Relaxed structures: CuZn(110) on Al-ended V2AlC(0001) (211 MAX structure)

The metal film is strained to fit the substrate, and the learned potential PET-MAD placed it. DFT then relaxed the substrate's upper half and the film's two nearest planes, with the rest of the film rigid.

The substrate's slab alone (20 Al, 20 C and 40 V atoms), relaxed in r2SCAN+rVV10:
80
Lattice="4.32 2.4941 0 -7.1999 12.4706 0 0 0 30.3722" pbc="T T F"
V -0.002 1.665 5.5
V 2.878 1.665 5.5
V -1.442 4.159 5.5
V 1.438 4.159 5.5
V -2.882 6.653 5.5
V -0.002 6.653 5.5
V -4.322 9.148 5.5
V -1.442 9.148 5.5
V -5.762 11.642 5.5
V -2.882 11.642 5.5
C 1.438 2.496 6.545
C 4.318 2.496 6.545
C -0.002 4.99 6.545
C 2.878 4.99 6.545
C -1.442 7.484 6.545
C 1.438 7.484 6.545
C -2.882 9.979 6.545
C -0.002 9.979 6.545
C -4.322 12.473 6.545
C -1.442 12.473 6.545
V 1.438 0.833 7.695
V -0.002 3.327 7.695
V 2.878 3.327 7.695
V -1.442 5.821 7.695
V 1.438 5.821 7.695
V -2.882 8.315 7.695
V -0.002 8.315 7.695
V -4.322 10.809 7.695
V -1.442 10.809 7.695
V -2.882 13.304 7.695
Al 0 1.663 9.853
Al 2.88 1.663 9.853
Al -1.44 4.157 9.853
Al 1.44 4.157 9.853
Al -2.88 6.651 9.853
Al 0 6.651 9.853
Al -4.32 9.145 9.853
Al -1.44 9.145 9.853
Al -5.76 11.639 9.853
Al -2.88 11.639 9.853
V 1.44 0.831 12.003
V 0 3.326 12.003
V 2.88 3.326 12.003
V -1.44 5.82 12.003
V 1.44 5.82 12.003
V -2.88 8.314 12.003
V 0 8.314 12.003
V -4.32 10.808 12.003
V -1.44 10.808 12.003
V -2.88 13.302 12.003
C 0 0 13.129
C -1.44 2.494 13.129
C 1.44 2.494 13.129
C -2.88 4.988 13.129
C 0 4.988 13.129
C -4.32 7.482 13.129
C -1.44 7.482 13.129
C -5.76 9.977 13.129
C -2.88 9.977 13.129
C -4.32 12.471 13.129
V 0 1.663 14.257
V 2.88 1.663 14.257
V -1.44 4.157 14.257
V 1.44 4.157 14.257
V -2.88 6.651 14.257
V 0 6.651 14.257
V -4.32 9.145 14.257
V -1.44 9.145 14.257
V -5.76 11.639 14.257
V -2.88 11.639 14.257
Al 1.441 0.833 16.409
Al 0.001 3.327 16.409
Al 2.881 3.327 16.409
Al -1.439 5.821 16.409
Al 1.441 5.821 16.409
Al -2.879 8.315 16.409
Al 0.001 8.315 16.409
Al -4.319 10.809 16.409
Al -1.439 10.809 16.409
Al -2.879 13.303 16.409

The strained film alone (24 Cu and 24 Zn atoms), relaxed in r2SCAN+rVV10:
48
Lattice="4.32 2.4941 0 -7.1999 12.4706 0 0 0 30.3722" pbc="T T F"
Zn 2.337 3.044 18.547
Zn -0.303 4.291 18.547
Zn -2.943 5.538 18.547
Zn -1.263 9.279 18.547
Zn -3.903 10.526 18.547
Zn -6.543 11.773 18.547
Cu 0.177 1.795 18.701
Cu 1.857 5.536 18.701
Cu -0.783 6.784 18.701
Cu -3.423 8.031 18.701
Cu -1.743 11.772 18.701
Cu -4.383 13.019 18.701
Zn 1.493 1.166 20.722
Zn -1.147 2.413 20.722
Cu 3.654 2.412 20.696
Cu 1.014 3.659 20.696
Cu -1.626 4.906 20.696
Zn 0.533 6.154 20.722
Zn -2.107 7.402 20.722
Zn -4.747 8.649 20.722
Cu 0.054 8.647 20.696
Cu -2.587 9.894 20.696
Cu -5.226 11.141 20.696
Zn -3.067 12.39 20.722
Cu 0.176 1.793 22.763
Zn 2.336 3.04 22.763
Zn -0.304 4.287 22.763
Zn -2.944 5.535 22.763
Cu 1.856 5.534 22.763
Cu -0.784 6.782 22.763
Cu -3.424 8.029 22.763
Zn -1.264 9.276 22.763
Zn -3.904 10.523 22.763
Zn -6.544 11.77 22.763
Cu -1.744 11.77 22.763
Cu -4.384 13.017 22.763
Zn 1.496 1.17 24.818
Zn -1.144 2.417 24.818
Cu 3.656 2.417 24.818
Cu 1.016 3.664 24.818
Cu -1.624 4.911 24.818
Zn 0.536 6.158 24.818
Zn -2.104 7.405 24.818
Zn -4.744 8.652 24.818
Cu 0.056 8.652 24.818
Cu -2.584 9.899 24.818
Cu -5.224 11.146 24.818
Zn -3.064 12.393 24.818
